Relaxed structures: amorphous SiO2/HfO2 with an oxide layer of 75% Ho and 25% Y

Each slab has the added oxide between SiO2 below and HfO2 above. Learned potentials melted, quenched and relaxed it. DFT then relaxed only its middle, for up to 12 steps.

A slab (Hf24Ho6O108Si24Y2), relaxed in r2SCAN:
164
Lattice="10.5 0 0 0 10.5 0 0 0 29" pbc="T T F"
O 7.487 4.775 5.234
O 4.785 4.361 5.343
O 6.222 2.207 5.506
O 2.153 3.563 5.703
O 9.976 4.324 5.667
O 9.567 6.902 5.699
Si 6.265 3.812 5.792
O 1.538 8.068 5.919
O 0.274 1.742 5.993
Si 8.825 5.439 5.997
O 9.984 9.557 6.088
O 6.051 10.086 6.066
O 8.296 1.01 6.16
Si 0.625 3.317 6.237
Si 3.409 4.463 6.226
O 2.889 5.972 6.248
O 4.306 8.141 6.323
Si 10.488 8.053 6.437
Si 6.728 1.001 6.49
Si 9.77 0.587 6.58
Si 2.859 7.511 6.688
Si 5.507 8.925 7.069
O 6.395 3.799 7.413
O 8.242 5.737 7.483
O 6.797 7.999 7.507
O 0.604 3.731 7.791
O 3.838 4.085 7.76
O 6.477 1.127 8.118
O 0.049 7.833 8.089
O 9.853 0.628 8.187
Si 7.15 6.618 8.3
O 2.609 7.785 8.271
Si 5.287 4.387 8.422
O 4.895 9.647 8.387
O 5.663 5.964 8.488
Si 1.276 8.214 9.146
Si 5.684 0.282 9.224
Si 0.302 3.543 9.378
O 9.263 4.06 9.644
Si 10.319 0.545 9.709
O 7.82 6.498 9.78
O 0.929 9.75 9.801
O 4.517 1.179 9.883
O 0.512 2.012 9.905
O 5.192 3.966 9.987
O 1.337 4.495 10.171
O 6.653 10.283 10.406
Si 8.799 5.375 10.498
O 1.673 7.419 10.507
O 9.079 0.296 10.695
O 10.16 6.193 10.861
Si 1.44 5.854 11.102
O 3.242 5.463 11.328
Si 4.358 4.28 11.359
Si 4.716 1.432 11.462
Si 7.674 0.582 11.631
O 6.308 1.798 11.791
O 3.78 2.761 11.804
O 8.191 4.99 11.939
O 4.081 0.226 12.328
O 8.588 1.794 12.592
O 5.256 4.666 12.633
Ho 1.585 9.593 12.593
O 0.853 1.349 12.737
O 1.294 5.985 12.723
O 7.368 10.014 12.8
Ho 9.655 6.65 13.017
O 10.257 8.725 13.138
Y 5.439 8.911 13.126
Ho 7.094 3.529 13.215
Si 9.997 1.84 13.493
O 3.164 8.252 13.466
O 7.67 7.673 13.61
Ho 3.404 6.04 13.65
Ho 2.857 1.913 13.891
O 10.023 3.417 13.969
O 5.364 6.934 14.339
O 2.186 10.448 14.499
O 4.921 1.769 14.64
O 2.899 4.13 14.556
O 7.512 5.253 14.681
Si 6.926 6.764 14.738
Y 8.829 9.391 14.694
O 9.822 0.918 14.853
O 9.836 6.306 15.133
O 4.823 9.645 15.106
O 7.138 0.294 15.263
O 7.679 2.945 15.346
Si 5.542 0.546 15.444
Hf 9.256 4.319 15.597
Hf 2.861 8.928 15.581
O 2.785 6.733 15.839
O 0.811 8.568 15.844
O 1.905 2.313 15.92
Si 2.16 3.9 15.965
O 7.333 7.521 16.129
O 0.8 4.694 16.293
Hf 7.837 1.583 16.739
Hf 0.534 6.847 16.712
Ho 0.607 0.891 16.922
O 5.648 0.837 17.063
O 9.5 2.707 17.146
O 2.398 10.206 17.215
O 9.051 10.443 17.214
O 3.069 4.319 17.277
O 9.122 5.203 17.511
O 5.774 5.701 17.634
Hf 3.763 6.448 17.629
O 4.102 8.341 17.656
Hf 7.691 6.678 17.937
O 9.607 7.711 17.853
O 6.946 2.645 18.365
O 1.932 7.227 18.352
O 0.896 2.442 18.759
Hf 9.68 3.835 18.911
Hf 2.505 9.163 18.878
Hf 9.067 9.336 18.947
Hf 5.644 0.975 19.018
Hf 5.811 4.203 18.998
Hf 2.476 3.548 19.113
O 4.366 2.63 19.165
O 7.516 8.075 19.198
O 0.577 10.007 19.286
O 0.719 4.912 19.443
O 7.515 0.234 19.473
O 7.617 5.072 19.493
O 3.969 5.241 19.469
O 4.045 10.413 19.526
O 2.336 3.911 21.124
O 5.838 3.908 21.122
O 9.333 3.91 21.121
O 2.34 9.161 21.128
O 5.834 9.159 21.122
O 9.335 9.159 21.124
O 2.336 1.189 21.32
O 5.834 1.187 21.321
O 9.335 1.186 21.318
O 2.337 6.439 21.318
O 5.836 6.436 21.316
O 9.336 6.438 21.319
Hf 0.586 0.076 21.609
Hf 4.085 0.074 21.61
Hf 7.584 0.074 21.606
Hf 0.585 5.326 21.606
Hf 4.086 5.324 21.605
Hf 7.585 5.324 21.605
Hf 2.336 2.662 22.708
Hf 5.835 2.662 22.709
Hf 9.335 2.662 22.706
Hf 2.338 7.91 22.71
Hf 5.836 7.911 22.706
Hf 9.336 7.911 22.709
O 0.585 1.517 23.133
O 4.084 1.515 23.135
O 7.586 1.516 23.131
O 0.583 3.958 23.08
O 4.087 3.957 23.08
O 7.586 3.958 23.082
O 0.587 6.765 23.133
O 4.087 6.763 23.131
O 7.586 6.765 23.13
O 0.585 9.207 23.084
O 4.089 9.206 23.086
O 7.583 9.207 23.081

A slab (Hf24Ho6O108Si24Y2), relaxed in r2SCAN:
164
Lattice="10.5 0 0 0 10.5 0 0 0 29" pbc="T T F"
O 8.751 1.072 5.144
O 0.899 1.515 5.261
O 9.747 3.645 5.352
O 7.981 8.925 5.422
O 6.188 0.344 5.622
O 9.071 6.394 5.628
O 3.649 1.097 5.676
Si 9.928 2.061 5.732
Si 7.746 10.481 5.861
O 7.373 4.471 6
Si 8.949 4.845 6.133
Si 2.13 1.106 6.259
Si 8.864 7.868 6.303
O 10.311 8.581 6.382
Si 5.07 1.144 6.474
O 5.533 2.681 6.64
O 1.906 10.106 6.836
Si 6.373 3.944 7.151
O 9.815 1.931 7.361
O 2.064 2.247 7.393
O 8.029 0.079 7.467
O 5.334 5.141 7.492
Si 0.784 9.171 7.519
O 9.45 4.824 7.69
O 8.181 7.773 7.788
O 4.922 0.519 7.974
O 1.421 7.861 8.205
Si 9.256 0.728 8.3
O 7.304 3.575 8.445
O 10.433 10.126 8.531
O 3.167 4.187 8.641
Si 4.35 5.271 8.76
O 3.718 6.763 8.84
Si 2.384 2.801 8.856
Si 8.507 4.574 9.017
Si 2.672 7.887 9.229
Si 4.095 0.278 9.336
Si 7.663 7.567 9.287
O 3.253 9.393 9.273
O 3.235 1.622 9.564
O 8.017 5.999 9.611
O 6.178 7.933 9.672
O 8.92 0.832 9.897
O 1.136 3.032 9.855
O 5.046 5.063 10.185
O 9.24 3.843 10.258
O 8.465 8.627 10.319
O 2.028 7.459 10.627
O 4.989 0.17 10.698
Si 0.186 3.671 10.998
Si 8.999 10.062 10.983
O 0.762 5.156 11.378
Ho 6.376 8.774 11.645
Si 4.748 5.381 11.742
O 10.407 9.551 11.663
Si 1.756 6.371 11.762
O 7.961 10.495 12.13
Si 4.251 0.297 12.229
O 3.182 5.736 12.231
O 2.779 0.85 12.341
O 5.556 6.658 12.256
O 10.475 2.789 12.365
O 5.049 3.936 12.372
O 4.496 9.254 12.652
O 1.094 7.308 12.905
O 5.304 1.308 12.98
Si 0.293 8.732 13.03
Ho 8.541 2.257 13.525
Si 5.046 2.815 13.536
Ho 1.512 1.553 13.903
O 6.819 8.212 13.868
O 9.467 8.26 13.899
O 1.067 9.741 14
Y 4.748 7.615 14.172
O 3.602 2.877 14.28
O 6.499 3.152 14.262
O 9.845 1.22 14.691
Si 8.101 7.91 14.775
O 8.775 3.922 15.128
O 5.072 5.71 15.315
O 4.12 9.329 15.354
O 8.042 6.434 15.499
O 1.316 3.145 15.707
Ho 10.224 9.89 15.795
Ho 3.31 4.347 15.947
Hf 6.742 4.537 15.862
O 8.304 8.911 16.031
Hf 10.408 4.481 16.124
O 1.471 5.872 16.111
O 1.85 0.148 16.29
O 5.197 3.3 16.438
Si 3.235 9.815 16.546
O 0.019 8.397 17.581
O 3.095 8.457 17.565
O 3.87 0.347 17.685
O 10.078 3.217 17.729
O 7.269 3.436 17.67
Y 8.361 7.353 17.736
O 9.992 0.546 17.8
Ho 1.384 1.895 17.832
O 6.514 5.831 17.753
O 10.131 5.75 17.815
O 3.204 3.055 17.864
O 3.339 5.805 17.944
O 6.405 8.455 17.879
O 6.788 0.834 17.963
Hf 5.115 2.087 18.01
Hf 1.432 6.974 17.976
Hf 4.951 7.147 18.309
Hf 8.502 1.919 18.357
Hf 6.859 4.624 19.423
O 8.502 8.768 19.415
Hf 10.301 9.682 19.372
Hf 6.664 9.818 19.386
O 5.117 3.433 19.494
Hf 3.187 4.409 19.454
Hf 10.192 4.524 19.488
Hf 3.211 9.792 19.502
O 1.404 3.412 19.581
O 1.541 8.557 19.585
O 1.536 0.619 19.717
O 4.819 8.587 19.736
O 8.525 3.338 19.829
O 1.447 5.914 19.768
O 8.449 5.92 19.837
O 4.96 0.687 19.895
O 8.484 0.686 19.934
O 5.063 5.933 19.91
O 3.233 4.776 21.539
O 6.734 4.777 21.537
O 10.241 4.784 21.541
O 3.235 10.028 21.534
O 6.739 10.027 21.535
O 10.233 10.033 21.536
O 3.236 2.054 21.731
O 6.738 2.053 21.73
O 10.236 2.061 21.727
O 3.236 7.303 21.733
O 6.737 7.303 21.731
O 10.238 7.309 21.73
Hf 1.484 0.942 22.017
Hf 4.985 0.94 22.018
Hf 8.488 0.941 22.02
Hf 1.486 6.19 22.025
Hf 4.986 6.19 22.022
Hf 8.488 6.192 22.021
Hf 3.235 3.525 23.122
Hf 6.737 3.525 23.12
Hf 10.237 3.527 23.122
Hf 3.237 8.777 23.119
Hf 6.738 8.776 23.12
Hf 10.237 8.779 23.12
O 1.484 2.377 23.546
O 4.987 2.377 23.544
O 8.488 2.378 23.548
O 1.486 4.82 23.501
O 4.984 4.818 23.494
O 8.483 4.819 23.492
O 1.486 7.63 23.549
O 4.987 7.628 23.545
O 8.488 7.628 23.547
O 1.485 10.071 23.489
O 4.986 10.069 23.491
O 8.484 10.069 23.495

A slab (Hf24Ho6O108Si24Y2), relaxed in r2SCAN:
164
Lattice="10.5 0 0 0 10.5 0 0 0 30" pbc="T T F"
O 8.5 3.417 5.285
O 6.526 1.433 5.804
Si 7.221 2.867 6.205
O 3.839 0.305 6.373
O 5.876 3.805 6.418
Si 9.366 3.855 6.675
Si 5.399 0.698 6.77
O 9.153 5.465 6.827
O 0.466 3.497 6.895
O 6.089 9.77 7.038
O 1.533 9.385 7.224
Si 2.679 0.043 7.521
O 3.312 3.668 7.518
O 8.234 2.994 7.557
O 7.688 7.738 7.615
Si 4.943 3.433 7.728
O 1.906 1.447 7.753
Si 1.785 3.06 7.82
Si 8.811 6.591 7.948
O 5.182 1.82 7.96
O 10.291 7.312 8.14
Si 6.584 8.789 8.205
Si 1.046 8.331 8.403
O 2.461 7.602 8.847
O 5.242 8.067 8.828
O 5.672 4.279 8.908
O 3.459 9.999 8.867
O 8.081 5.749 9.145
O 1.367 3.552 9.316
O 7.314 9.8 9.254
Si 3.756 8.474 9.399
O 0.505 9.265 9.617
Si 7 4.713 9.793
O 7.91 3.488 10.378
Si 7.478 9.916 10.842
Si 1.442 3.457 10.928
O 3.806 8.612 10.996
O 6.326 5.445 11.098
Si 10.443 8.92 11.134
O 8.881 9.27 11.126
O 10.446 2.945 11.334
O 7.414 0.926 11.406
O 2.55 2.398 11.432
O 4.465 0.691 11.592
Si 9.012 3.648 11.568
O 1.77 4.902 11.556
O 10.482 7.394 11.636
O 6.251 9.132 11.645
O 5.077 3.206 11.758
O 9.156 5.195 11.845
Si 4.672 9.642 11.906
Si 3.94 2.113 12.233
Si 5.435 4.691 12.246
O 0.628 9.907 12.279
O 4.159 5.652 12.422
Si 9.593 6.503 12.735
Si 2.546 5.568 12.841
Si 7.825 1.314 12.923
O 8.433 2.849 12.911
O 2.256 7.097 13.055
O 8.262 7.316 13.107
O 8.835 0.182 13.435
Ho 6.254 7.334 13.39
O 4.401 9.309 13.436
O 6.221 4.906 13.659
Si 10.356 10.3 13.705
O 3.865 2.148 13.817
O 6.695 1.421 14.026
O 10.352 5.915 14.015
O 2.361 4.608 14.129
Y 2.356 8.744 14.256
O 0.536 1.074 14.43
O 0.13 9.028 14.641
Ho 7.047 3.413 15.061
O 6.122 8.385 15.133
Ho 5.012 0.496 15.173
O 2.843 0.22 15.36
Ho 0.289 4.36 15.379
Ho 3.517 3.587 15.708
Si 1.498 1.006 15.798
O 5.366 2.592 16.039
O 1.631 2.588 16.107
O 8.744 4.159 16.121
O 2.333 7.737 16.119
O 4.264 5.612 16.5
O 8.412 7.144 16.663
Ho 10.2 8.371 16.746
O 1.684 5.297 16.789
Si 2.89 6.427 16.822
Hf 6.837 8.398 16.946
O 0.862 0.139 17.004
O 8.401 9.734 17.015
O 5.391 10.139 17.076
Y 8.454 5.437 18.069
O 6.288 6.805 18.249
O 10.46 6.684 18.39
O 3.073 6.676 18.455
O 3.173 1.288 18.588
O 6.548 4.177 18.616
O 3.201 4.091 18.676
O 10.302 4.069 18.664
Hf 4.903 5.336 18.838
O 10.295 9.188 18.79
O 3.13 9.327 18.813
O 6.681 9.209 18.928
Hf 8.464 10.382 18.925
Hf 4.843 0.028 18.976
Hf 1.443 0.122 19.045
Hf 1.387 5.28 18.981
O 7.094 1.312 19.079
O 9.935 1.213 19.177
O 8.382 6.73 20.092
Hf 3.224 2.657 20.165
Hf 10.285 2.828 20.245
Hf 6.594 2.869 20.186
Hf 10.17 7.791 20.23
Hf 6.641 7.758 20.27
Hf 3.135 7.945 20.258
O 4.938 1.565 20.366
O 4.856 6.691 20.368
O 1.508 1.57 20.463
O 1.446 6.708 20.473
O 4.909 4.086 20.641
O 8.436 3.64 20.694
O 1.464 4.058 20.682
O 4.885 9.242 20.696
O 1.431 9.271 20.713
O 8.5 9.276 20.704
O 3.183 2.83 22.36
O 6.68 2.833 22.363
O 10.186 2.837 22.359
O 3.185 8.081 22.351
O 6.684 8.085 22.356
O 10.184 8.087 22.36
O 6.686 0.113 22.549
O 10.186 0.113 22.546
O 3.184 5.356 22.547
O 3.186 0.108 22.554
O 6.685 5.36 22.55
O 10.183 5.364 22.557
Hf 1.431 4.245 22.842
Hf 4.934 4.241 22.841
Hf 8.435 4.247 22.844
Hf 1.434 9.495 22.838
Hf 4.936 9.495 22.838
Hf 8.436 9.496 22.838
Hf 3.185 1.579 23.945
Hf 6.685 1.578 23.944
Hf 10.186 1.58 23.94
Hf 3.185 6.829 23.935
Hf 6.685 6.831 23.939
Hf 10.185 6.834 23.945
O 1.431 2.872 24.317
O 4.93 2.874 24.32
O 8.437 2.872 24.314
O 1.437 8.124 24.311
O 4.934 8.123 24.309
O 8.434 8.126 24.312
O 1.433 0.43 24.367
O 4.938 0.432 24.366
O 8.436 0.43 24.366
O 1.437 5.683 24.368
O 4.935 5.682 24.362
O 8.432 5.684 24.373

A slab (Hf24Ho6O108Si24Y2), relaxed in r2SCAN:
164
Lattice="10.5 0 0 0 10.5 0 0 0 29" pbc="T T F"
O 1.021 2.878 5.328
O 8.848 3.365 5.308
O 9.662 0.844 5.458
O 3.728 3.622 5.494
O 1.872 5.429 5.515
O 8.555 5.945 5.537
O 8.934 8.699 5.455
O 5.6 1.878 5.796
Si 10.038 2.383 5.848
O 6.349 4.383 5.79
Si 2.183 3.877 5.923
Si 7.954 4.515 6.054
O 3.03 7.819 6.142
Si 5.149 3.364 6.242
Si 8.817 10.15 6.19
Si 9.135 7.288 6.257
O 4.617 9.996 6.31
O 7.244 10.468 6.307
O 0.26 7.228 6.434
Si 1.817 6.752 6.47
Si 5.798 0.552 6.687
Si 4.233 8.568 6.977
O 5.679 7.827 7.172
O 10.024 2.492 7.476
O 2.139 3.711 7.544
O 8.223 7.359 7.616
O 8.171 4.303 7.669
O 9.385 9.998 7.691
O 4.959 3.397 7.869
O 2.187 6.271 7.981
O 5.723 0.973 8.269
Si 6.803 7.678 8.341
Si 9.48 3.697 8.418
O 0.044 4.913 8.52
O 3.749 8.803 8.491
O 1.15 9.013 8.489
Si 1.66 4.864 8.577
Si 5.379 2.361 9.032
Si 10.202 9.527 8.973
O 6.829 9.025 9.188
O 6.344 6.456 9.305
Si 2.479 8.954 9.446
O 9.097 3.023 9.816
O 9.248 8.522 9.818
O 4.08 2.153 9.925
O 6.517 2.964 9.993
O 2.203 4.637 10.084
O 2.743 10.37 10.129
O 10.445 0.017 10.38
Si 7.817 8.999 10.468
O 2.209 7.86 10.611
Si 2.995 1.303 10.722
O 1.622 2.169 10.688
Si 7.858 3.408 10.79
Si 6.789 6.224 10.83
O 7.956 5.087 10.854
Si 1.561 3.679 11.268
O 7.576 7.578 11.35
O 7.344 10.128 11.451
O 0.228 4.299 11.788
O 5.71 5.979 11.932
Si 0.048 10.415 12.033
O 3.537 1.162 12.244
Si 1.87 7.979 12.22
O 7.977 3.006 12.299
O 2.673 3.658 12.514
O 1.408 9.548 12.491
Y 9.426 5.625 12.731
O 0.494 7.22 12.714
O 0.16 1.326 12.896
O 9.415 9.564 12.863
Ho 4.002 5.413 12.975
O 3.155 7.467 13.034
Si 3.655 2.441 13.225
O 5.057 3.209 13.236
Ho 7.122 8.889 13.284
Ho 6.926 2.106 13.981
O 8.537 7.428 14.167
O 6.816 0.057 14.432
Si 10.402 1.435 14.529
Hf 10.335 8.508 14.456
O 3.124 2.092 14.676
O 9.661 4.988 14.694
O 8.986 2.13 14.87
O 3.624 5.437 14.997
O 0.406 10.449 15.066
O 6.064 7.99 15.218
O 1.364 7.574 15.278
O 3.792 9.874 15.384
O 0.806 2.372 15.568
Ho 3.651 7.576 15.669
O 6.911 5.193 15.793
O 5.955 2.134 15.948
Hf 7.664 7.005 16.035
Hf 2.357 0.499 16.066
Y 2.794 3.791 16.187
Hf 9.743 3.788 16.168
Ho 5.77 10.109 16.307
O 9.569 8.133 16.361
O 0.936 4.652 16.937
Hf 6.253 3.734 17.004
Hf 0.621 6.719 17.011
O 3.308 1.689 17.408
O 8.225 3.216 17.419
O 9.16 5.717 17.354
O 2.564 6.865 17.428
O 4.388 4.442 17.451
O 1.958 9.753 17.462
O 9.037 0.378 17.702
O 7.366 8.348 17.655
O 4.542 8.531 17.734
Hf 9.179 8.995 18.406
O 6.016 0.31 18.474
O 0.512 7.946 18.623
O 6.48 5.344 18.749
Hf 2.698 8.458 18.762
Hf 7.856 1.493 18.925
O 6.039 2.701 18.856
Hf 4.359 1.522 19.152
Hf 8.396 5.112 19.154
Hf 4.561 5.025 19.356
Ho 5.98 8.825 19.438
O 3.646 10.144 19.749
O 8.631 3.183 19.83
O 3.569 3.304 19.802
O 3.693 6.772 19.785
O 8.563 6.954 19.772
O 8.121 10.082 19.821
O 4.816 1.506 21.439
O 10.064 1.503 21.42
O 4.814 5.004 21.439
O 10.064 4.998 21.424
O 4.817 8.5 21.438
O 10.064 8.504 21.422
O 2.288 1.502 21.627
O 7.535 1.499 21.623
O 2.29 4.998 21.629
O 7.535 5.001 21.617
O 2.291 8.503 21.628
O 7.536 8.499 21.614
Hf 3.406 3.25 21.925
Hf 8.653 3.25 21.902
Hf 8.655 6.75 21.902
Hf 3.407 6.752 21.922
Hf 8.653 10.249 21.901
Hf 3.405 10.253 21.921
Hf 0.812 1.5 23.01
Hf 6.071 1.498 23.021
Hf 0.816 4.997 23.012
Hf 6.072 5 23.018
Hf 0.816 8.501 23.009
Hf 6.073 8.497 23.017
O 1.964 3.247 23.446
O 10.021 3.249 23.377
O 4.777 3.254 23.398
O 7.22 3.251 23.435
O 1.962 6.75 23.439
O 7.22 6.75 23.433
O 4.776 6.751 23.398
O 10.023 6.751 23.376
O 7.219 10.244 23.435
O 1.961 10.25 23.442
O 4.776 10.253 23.393
O 10.02 10.255 23.375

A slab (Hf24Ho6O108Si24Y2), relaxed in r2SCAN:
164
Lattice="10.5 0 0 0 10.5 0 0 0 29" pbc="T T F"
O 0.058 4.29 5.105
O 0.013 8.662 5.097
O 9.067 2.102 5.213
O 8.322 10.027 5.176
O 1.52 6.485 5.348
O 8.272 7.332 5.371
O 2.578 8.879 5.437
O 6.614 1.457 5.495
O 2.605 4.09 5.47
O 8.034 4.657 5.567
Si 9.034 8.709 5.746
Si 8.101 0.973 5.849
Si 9.26 3.594 5.774
Si 1.323 4.971 5.845
Si 1.286 8.006 5.825
O 4.821 10.1 5.86
O 4.25 2.17 5.954
O 4.728 7.453 5.991
O 4.949 4.838 6.293
Si 3.943 8.838 6.287
Si 5.319 1.043 6.35
Si 3.852 3.66 6.382
Si 8.076 6.075 6.374
Si 5.199 6.271 6.997
O 6.773 6.34 7.258
O 9.481 3.463 7.391
O 1.049 8.034 7.438
O 9.126 8.83 7.371
O 8.233 0.871 7.472
O 1.112 4.947 7.473
O 9.29 6.03 7.456
O 5.707 0.946 7.94
O 3.523 3.583 7.942
O 3.565 8.89 7.866
Si 10.117 4.784 8.095
O 4.507 6.543 8.444
Si 10.39 8.672 8.374
Si 7.152 0.854 8.691
O 1.491 1.993 8.719
O 0.501 10.099 8.761
Si 3.674 7.802 9.068
Si 2.708 3.09 9.246
O 7.427 9.855 9.346
O 2.238 7.248 9.648
O 9.574 8.013 9.6
Si 1.291 0.653 9.671
O 9.981 4.744 9.689
O 7.428 1.964 9.816
O 2.748 0.321 10.186
O 1.887 4.078 10.247
Si 8.204 8.726 10.217
O 4.095 2.952 10.291
O 4.375 8.46 10.383
O 7.209 7.499 10.529
O 5.612 5.39 10.827
Si 0.503 4.571 10.945
O 0.307 0.747 11.02
Si 1.67 7.32 11.166
Si 7.149 1.741 11.431
Si 4.934 4.002 11.352
O 0.899 8.692 11.395
O 6.202 0.493 11.615
Ho 4.147 0.942 11.643
O 0.752 6.061 11.592
Si 6.462 6.565 11.616
O 8.84 9.431 11.553
O 6.262 3.127 11.822
Si 10.385 9.86 11.831
Si 4.18 8.235 12.004
O 10.388 3.74 12.157
O 2.895 7.267 12.212
O 8.424 1.898 12.367
O 5.483 7.482 12.523
O 3.987 4.241 12.58
O 7.45 6.031 12.748
O 3.991 9.593 12.814
Y 8.32 4.096 13.085
O 0.128 10.202 13.363
O 3.887 1.706 13.598
Ho 10.331 1.845 13.653
Hf 3.29 3.533 14.387
O 9.246 5.376 14.546
O 1.399 3.039 14.601
Ho 0.811 6.2 14.575
O 9.929 7.943 14.849
O 8.752 2.877 14.889
O 3.121 5.506 14.883
Ho 4.25 10.436 14.866
Y 7.816 7.348 15.047
O 2.119 7.993 15.17
O 2.242 0.237 15.341
Hf 0.633 9.418 15.462
O 5.491 7.825 15.555
O 10.267 0.814 15.659
O 5.688 1.114 16.011
Hf 3.694 7.119 16.02
O 3.468 2.725 16.207
O 7.5 9.338 16.18
Ho 8.016 1.06 16.258
Hf 9.223 4.411 16.432
Hf 1.642 1.803 16.531
O 0.491 5.429 16.479
O 7.975 6.022 16.775
O 3.88 8.988 17.314
O 7.987 2.925 17.414
O 0.283 2.823 17.515
O 0.788 9.31 17.463
O 3.173 6.156 17.645
Hf 6.065 8.932 17.61
Hf 4.762 1.791 17.711
O 2.886 1.034 18.028
O 8.975 0.611 18.198
O 5.742 6.952 18.337
O 4.845 3.58 18.508
Ho 0.975 5.939 18.548
O 5.804 0.28 18.562
O 9.431 4.718 18.631
O 9.863 7.436 18.734
Hf 7.989 6.458 18.822
O 7.672 8.543 18.766
Hf 2.444 9.532 18.764
Hf 9.277 2.57 18.881
Hf 4.444 5.426 19.015
Hf 9.591 9.411 19.065
O 0.822 0.086 19.624
O 6.839 4.888 19.555
O 2.523 4.766 19.732
O 1.991 7.747 19.669
O 8.234 1.976 20.564
O 0.283 2.514 20.669
O 3.285 10.119 20.656
O 0.198 5.723 20.897
O 8.364 6.742 20.965
O 8.536 9.572 21.021
O 4.947 5.956 21.082
O 5.852 9.33 21.163
Hf 1.455 4.125 21.327
Hf 6.439 4.437 21.348
Hf 6.881 0.676 21.43
Hf 1.74 0.779 21.363
O 5.744 2.515 21.503
Hf 1.347 7.386 21.585
O 0.889 9.355 21.699
O 2.768 2.675 21.854
Hf 7.018 7.859 22.11
Hf 9.438 2.361 22.273
O 2.383 5.581 22.334
O 8.072 3.856 22.395
Hf 9.227 5.668 22.49
Hf 4.226 9.495 22.566
Hf 9.611 9.639 22.732
O 6.949 5.932 22.797
O 2.93 7.909 22.792
O 8.261 0.817 22.939
O 0.259 0.911 22.884
Hf 4.353 2.266 22.936
O 0.035 4.049 22.916
Hf 4.237 6.169 22.897
O 10.31 7.328 22.976
O 3.032 0.558 23.096
O 5.545 0.576 23.056
O 5.315 7.882 23.329
O 4.684 4.216 23.411
O 8.077 8.617 23.503

A slab (Hf24Ho6O108Si24Y2), relaxed in r2SCAN:
164
Lattice="10.5 0 0 0 10.5 0 0 0 29" pbc="T T F"
O 4.976 3.59 5.198
O 7.311 4.863 5.249
O 5.118 6.359 5.258
O 6.064 8.851 5.31
O 5.819 0.955 5.399
O 8.28 0.032 5.53
O 8.697 2.614 5.504
O 0.345 1.408 5.576
O 3.318 1.573 5.676
Si 5.746 4.946 5.714
Si 4.845 2.131 5.95
O 3.46 8.271 5.913
Si 6.719 10.214 5.935
O 9.864 5.05 6.007
Si 5.002 7.804 5.988
Si 9.296 1.217 6.08
Si 8.514 4.124 6.062
Si 1.825 1.175 6.254
O 1.703 10.051 6.26
O 1.164 7.209 6.465
Si 2.095 8.552 6.74
Si 0.31 5.913 7.039
O 5.679 4.941 7.347
O 1.847 2.175 7.542
O 5.481 2.404 7.46
O 7.958 3.794 7.558
O 5.318 7.782 7.588
O 6.62 9.999 7.572
O 9.252 0.925 7.709
O 1.253 4.799 7.771
Si 6.4 3.652 8.031
O 9.771 6.56 8.064
O 2.117 8.838 8.338
Si 1.799 3.466 8.52
Si 5.643 9.071 8.521
Si 8.332 10.427 8.608
O 8.858 8.914 8.738
O 4.357 10.012 8.839
O 3.144 3.87 9.312
Si 9.545 7.503 9.362
O 0.651 3.115 9.639
O 6.521 3.246 9.576
Si 2.922 9.567 9.576
O 7.614 0.759 9.722
O 6.409 8.694 9.842
O 8.275 6.896 10.17
O 0.344 7.75 10.26
O 2.474 0.325 10.404
Si 6.786 1.952 10.575
O 3.021 8.273 10.564
O 2.092 5.892 10.739
Si 2.993 4.574 10.79
Si 7.251 7.872 10.961
O 5.457 1.393 11.187
O 4.527 4.883 11.202
Si 1.73 7.437 11.161
Si 0.542 3.103 11.258
O 7.873 2.396 11.693
O 2.106 3.521 11.729
O 7.218 4.86 11.664
O 0.139 1.652 11.845
O 9.861 4.12 11.755
O 6.064 7.106 11.813
O 8.073 8.849 11.888
Si 5.792 5.486 12.017
Ho 3.709 0.728 12.253
Si 8.33 3.835 12.309
O 1.564 7.718 12.698
Si 0.208 0.866 13.273
O 4.072 9.532 13.407
O 9.838 10.018 13.383
O 1.783 0.499 13.467
Si 8.541 9.001 13.508
O 5.365 5.372 13.553
O 8.164 3.916 13.893
O 4.058 2.096 14.046
O 8.912 7.544 14.074
Ho 5.641 8.179 14.06
O 7.253 9.668 14.186
Ho 2.179 8.892 14.437
O 10.435 1.865 14.526
Hf 4.842 3.774 14.636
O 3.844 7.559 15.185
Ho 2.146 1.899 15.29
O 3.062 4.296 15.324
Y 8.382 5.972 15.545
Ho 8.574 2.545 15.666
O 6.593 7.163 15.677
O 6.278 3.702 15.898
O 1.322 7.421 15.96
O 9.662 4.174 16.104
Hf 2.923 6.141 16.123
O 1.685 10.47 16.162
O 1.909 2.319 17.457
O 4.383 5.759 17.534
O 9.808 1.963 17.596
O 7.263 2.14 17.642
O 9.622 6.149 17.622
O 7.145 5.569 17.71
Y 6.033 7.583 17.709
O 4.675 9.471 17.713
O 7.311 9.508 17.689
O 4.686 2.209 17.761
Ho 0.488 3.998 17.847
O 1.813 5.727 17.794
O 10.126 9.291 17.763
Hf 0.735 0.531 17.88
Hf 0.557 7.501 17.883
Hf 6.045 3.895 18.021
Hf 6.039 0.508 18.194
O 2.215 7.813 19
O 2.26 0.399 19.183
Hf 3.276 2.282 19.207
Hf 8.604 2.194 19.317
Hf 3.295 5.709 19.311
Hf 8.47 5.788 19.298
Hf 3.547 9.25 19.336
Hf 8.615 9.274 19.264
O 7.493 7.555 19.423
O 7.396 3.881 19.527
O 2.224 3.957 19.5
O 4.719 4.105 19.644
O 7.432 0.527 19.679
O 10.013 0.536 19.73
O 9.881 4.005 19.672
O 4.652 7.471 19.737
O 4.748 0.547 19.792
O 10.011 7.5 19.755
O 3.571 2.268 21.405
O 8.822 2.264 21.405
O 3.573 5.761 21.4
O 8.82 5.766 21.4
O 3.571 9.277 21.398
O 8.819 9.276 21.396
O 0.846 2.266 21.604
O 6.096 2.263 21.594
O 0.843 5.763 21.597
O 6.095 5.759 21.601
O 0.844 9.268 21.594
O 6.093 9.263 21.597
Hf 4.977 0.513 21.886
Hf 10.227 0.516 21.889
Hf 4.978 4.01 21.891
Hf 10.23 4.013 21.892
Hf 4.983 7.511 21.887
Hf 10.231 7.516 21.884
Hf 2.314 2.265 22.991
Hf 7.561 2.261 22.987
Hf 2.316 5.763 22.983
Hf 7.566 5.76 22.986
Hf 2.315 9.268 22.981
Hf 7.566 9.265 22.983
O 1.162 0.513 23.415
O 3.604 0.516 23.36
O 6.41 0.513 23.412
O 8.853 0.513 23.361
O 1.165 4.017 23.418
O 3.606 4.015 23.364
O 6.413 4.009 23.416
O 8.853 4.015 23.36
O 1.169 7.516 23.406
O 3.607 7.517 23.353
O 6.419 7.511 23.412
O 8.858 7.517 23.353
